Relaxed crystal structures

La2CuO4 (I4/mmm), relaxed in r2SCAN+U+rVV10:
{"group": "I4/mmm", "cell": {"a": 3.991, "c": 12.522}, "sites": [["La", "4e", 0, 0, 0.352], ["Cu", "2a", 0, 0, 0], ["O", "4c", 0, 0.5, 0], ["O", "4d", 0, 0.5, 0.25]]}

Cu3O4 (C2/m), relaxed in r2SCAN+U+rVV10:
{"group": "C2/m", "cell": {"a": 6.098, "b": 10.028, "c": 2.737, "beta": 102.03}, "sites": [["Cu", "2a", 0, 0, 0], ["Cu", "4f", 0.25, 0.25, 0.5], ["O", "8j", 0.2276, 0.1303, -0.0087]]}

La2Cu3O6 (Cmmm), relaxed in r2SCAN+U+rVV10:
{"group": "Cmmm", "cell": {"a": 4.017, "b": 17.83, "c": 3.897}, "sites": [["La", "4j", 0, 0.396, 0.5], ["Cu", "2a", 0, 0, 0], ["Cu", "4i", 0, 0.1953, 0], ["O", "2b", 0.5, 0, 0], ["O", "2d", 0, 0, 0.5], ["O", "4i", 0, 0.3188, 0], ["O", "4j", 0, 0.1713, 0.5]]}

La10Cu7O22 (Cmmm), relaxed in r2SCAN+U+rVV10:
{"group": "Cmmm", "cell": {"a": 4, "b": 67.869, "c": 3.964}, "sites": [["La", "4j", 0, 0.4727, 0.5], ["La", "4i", 0, 0.065, 0], ["La", "4i", 0, 0.1197, 0], ["La", "4j", 0, 0.3426, 0.5], ["La", "4j", 0, 0.288, 0.5], ["Cu", "2a", 0, 0, 0], ["Cu", "4j", 0, 0.4076, 0.5], ["Cu", "4i", 0, 0.1848, 0], ["Cu", "4i", 0, 0.2356, 0], ["O", "2b", 0.5, 0, 0], ["O", "2d", 0, 0, 0.5], ["O", "4j", 0, 0.046, 0.5], ["O", "4i", 0, 0.4537, 0], ["O", "4j", 0, 0.0923, 0.5], ["O", "4i", 0, 0.4076, 0], ["O", "4j", 0, 0.1385, 0.5], ["O", "4i", 0, 0.3615, 0], ["O", "4j", 0, 0.1842, 0.5], ["O", "4i", 0, 0.3148, 0], ["O", "4j", 0, 0.2296, 0.5], ["O", "4i", 0, 0.268, 0]]}

LaCuO2 (P21/m), relaxed in r2SCAN+U+rVV10:
{"group": "P2_1/m", "cell": {"a": 3.933, "b": 3.884, "c": 7.84, "beta": 93.28}, "sites": [["La", "2e", 0.232, 0.25, 0.3323], ["Cu", "2e", 0.2791, 0.25, 0.9246], ["O", "2e", 0.7479, 0.25, 0.4794], ["O", "2e", 0.7702, 0.25, 0.8798]]}

Cu13O7 (C2/c), relaxed in r2SCAN+U+rVV10:
{"group": "C2/c", "cell": {"a": 40.55, "b": 4.142, "c": 5.999, "beta": 93.06}, "sites": [["Cu", "4a", 0, 0, 0], ["Cu", "8f", 0.038, 0.5001, 0.2636], ["Cu", "8f", 0.076, 0, 0.0273], ["Cu", "8f", 0.114, 0.4992, 0.2907], ["Cu", "8f", 0.1528, 0.0007, 0.054], ["Cu", "8f", 0.1903, 0.4951, 0.3171], ["Cu", "8f", 0.2269, 0.0052, 0.0774], ["O", "4e", 0, 0.2567, 0.25], ["O", "8f", 0.076, 0.2565, 0.7772], ["O", "8f", 0.1519, 0.2558, 0.304], ["O", "8f", 0.2276, 0.2635, 0.8232]]}

Cu13O7 (C2/m), relaxed in r2SCAN+U+rVV10:
{"group": "C2/m", "cell": {"a": 11.012, "b": 5.63, "c": 16.964, "beta": 97.63}, "sites": [["Cu", "2a", 0, 0, 0], ["Cu", "2b", 0, 0.5, 0], ["Cu", "4e", 0.25, 0.25, 0], ["Cu", "4i", 0.3488, 0, 0.1485], ["Cu", "4i", 0.8531, 0, 0.1437], ["Cu", "8j", 0.603, 0.2511, 0.1427], ["Cu", "4i", 0.6982, 0, 0.2842], ["Cu", "4i", 0.1897, 0, 0.2917], ["Cu", "8j", 0.9467, 0.2478, 0.2967], ["Cu", "4i", 0.539, 0, 0.422], ["Cu", "8j", 0.2907, 0.2453, 0.4255], ["O", "4i", 0.3495, 0, 0.0391], ["O", "4i", 0.7015, 0, 0.1767], ["O", "4i", 0.0031, 0, 0.1084], ["O", "4i", 0.044, 0, 0.3354], ["O", "4i", 0.3466, 0, 0.2575], ["O", "4i", 0.3909, 0, 0.4622], ["O", "4i", 0.6935, 0, 0.3914]]}

Cu13O7 (P-1), relaxed in r2SCAN+U+rVV10:
{"group": "P-1", "cell": {"a": 6.178, "b": 4.219, "c": 19.385, "alpha": 95.1, "beta": 93.76, "gamma": 84.66}, "sites": [["Cu", "1a", 0, 0, 0], ["Cu", "1d", 0.5, 0, 0], ["Cu", "2i", 0.2635, 0.5288, 0.0768], ["Cu", "2i", 0.7632, 0.5278, 0.0755], ["Cu", "2i", 0.027, 0.057, 0.1525], ["Cu", "2i", 0.5267, 0.057, 0.1521], ["Cu", "2i", 0.2914, 0.5877, 0.2294], ["Cu", "2i", 0.7907, 0.5885, 0.2269], ["Cu", "2i", 0.0541, 0.1231, 0.3065], ["Cu", "2i", 0.5561, 0.124, 0.3074], ["Cu", "2i", 0.3206, 0.6497, 0.3819], ["Cu", "2i", 0.8141, 0.66, 0.3798], ["Cu", "2i", 0.0755, 0.2102, 0.4527], ["Cu", "2i", 0.5792, 0.1999, 0.4518], ["O", "2i", 0.2356, 0.2398, 0.0005], ["O", "2i", 0.7622, 0.2955, 0.1515], ["O", "2i", 0.2916, 0.8178, 0.1531], ["O", "2i", 0.2909, 0.3596, 0.3059], ["O", "2i", 0.8184, 0.8818, 0.3021], ["O", "2i", 0.8077, 0.4511, 0.4572], ["O", "2i", 0.3401, 0.959, 0.453]]}

Cu13O7 (P-1), relaxed in r2SCAN+U:
{"group": "P-1", "cell": {"a": 6.125, "b": 4.218, "c": 19.847, "alpha": 95.15, "beta": 93.43, "gamma": 86.98}, "sites": [["Cu", "1a", 0, 0, 0], ["Cu", "1d", 0.5, 0, 0], ["Cu", "2i", 0.2641, 0.5302, 0.0766], ["Cu", "2i", 0.7638, 0.5294, 0.0755], ["Cu", "2i", 0.0281, 0.0603, 0.1522], ["Cu", "2i", 0.5278, 0.0605, 0.1519], ["Cu", "2i", 0.2924, 0.5942, 0.2292], ["Cu", "2i", 0.7915, 0.5956, 0.2266], ["Cu", "2i", 0.0552, 0.1323, 0.306], ["Cu", "2i", 0.5563, 0.132, 0.3068], ["Cu", "2i", 0.3209, 0.6606, 0.382], ["Cu", "2i", 0.8151, 0.6674, 0.3785], ["Cu", "2i", 0.0791, 0.2187, 0.4531], ["Cu", "2i", 0.5815, 0.2037, 0.4523], ["O", "2i", 0.2417, 0.246, 0.0004], ["O", "2i", 0.7696, 0.3053, 0.1514], ["O", "2i", 0.2865, 0.8148, 0.1528], ["O", "2i", 0.2978, 0.3756, 0.3058], ["O", "2i", 0.8131, 0.8852, 0.3016], ["O", "2i", 0.8154, 0.461, 0.4548], ["O", "2i", 0.3353, 0.9599, 0.4541]]}

Cu13O7 (C2/m), relaxed in r2SCAN+U+rVV10:
{"group": "C2/m", "cell": {"a": 5.475, "b": 42.621, "c": 4.334, "beta": 96.91}, "sites": [["Cu", "2a", 0, 0, 0], ["Cu", "2b", 0, 0.5, 0], ["Cu", "4f", 0.25, 0.25, 0.5], ["Cu", "4g", 0, 0.0675, 0], ["Cu", "4g", 0, 0.1453, 0], ["Cu", "4g", 0, 0.2125, 0], ["Cu", "4g", 0, 0.2871, 0], ["Cu", "4g", 0, 0.3626, 0], ["Cu", "4g", 0, 0.4245, 0], ["Cu", "4h", 0, 0.1064, 0.5], ["Cu", "8j", 0.2474, 0.3243, 0.4974], ["Cu", "8j", 0.2473, 0.4628, 0.4978], ["O", "4i", 0.2756, 0, 0.2851], ["O", "8j", 0.2197, 0.0744, 0.7112], ["O", "8j", 0.2198, 0.1384, 0.7111], ["O", "8j", 0.2253, 0.2871, 0.7154]]}

Cu13O7 (P2/c), relaxed in r2SCAN+U+rVV10:
{"group": "P2/c", "cell": {"a": 39.82, "b": 4.173, "c": 6.063, "beta": 93.09}, "sites": [["Cu", "2a", 0, 0, 0], ["Cu", "2b", 0.5, 0.5, 0], ["Cu", "4g", 0.0762, 0, 0.027], ["Cu", "4g", 0.1523, 0, 0.0539], ["Cu", "4g", 0.2285, 0, 0.0808], ["Cu", "4g", 0.3046, 0, 0.1078], ["Cu", "4g", 0.3819, 0.0008, 0.1339], ["Cu", "4g", 0.456, -0.0077, 0.1663], ["Cu", "4g", 0.0381, 0.5, 0.2635], ["Cu", "4g", 0.1143, 0.5, 0.2904], ["Cu", "4g", 0.1904, 0.5, 0.3174], ["Cu", "4g", 0.2666, 0.4999, 0.3443], ["Cu", "4g", 0.3426, 0.5015, 0.3705], ["Cu", "4g", 0.4194, 0.5117, 0.399], ["O", "2e", 0, 0.2498, 0.25], ["O", "2f", 0.5, 0.7736, 0.25], ["O", "4g", 0.0762, 0.2498, 0.777], ["O", "4g", 0.1523, 0.2498, 0.3039], ["O", "4g", 0.2285, 0.2498, 0.8308], ["O", "4g", 0.3047, 0.2496, 0.3578], ["O", "4g", 0.3806, 0.2482, 0.8831], ["O", "4g", 0.4573, 0.2677, 0.4112]]}
